Relaxed structures: CuSn with Fe on 5 of 10 Cu sites

The cell and atoms relaxed within their starting symmetry. The learned potential PET-MAD chose the sites of any additives.

The crystal (Cu5Fe5Sn10), relaxed in r2SCAN:
{"group": "P-1", "cell": {"a": 6.549, "b": 7.143, "c": 8.752, "alpha": 114.01, "beta": 90.91, "gamma": 90.02}, "sites": [["Cu", "1e", 0.5, 0.5, 0], ["Cu", "2i", 0.0981, 0.3002, 0.6015], ["Cu", "2i", 0.1962, 0.599, 0.1978], ["Fe", "1a", 0, 0, 0], ["Fe", "2i", 0.3051, 0.8972, 0.8025], ["Fe", "2i", 0.3946, 0.1978, 0.3988], ["Sn", "2i", 0.0469, 0.3129, 0.2971], ["Sn", "2i", 0.1527, 0.2751, 0.8991], ["Sn", "2i", 0.254, 0.9167, 0.5049], ["Sn", "2i", 0.3495, 0.883, 0.1004], ["Sn", "2i", 0.453, 0.5161, 0.6958]]}
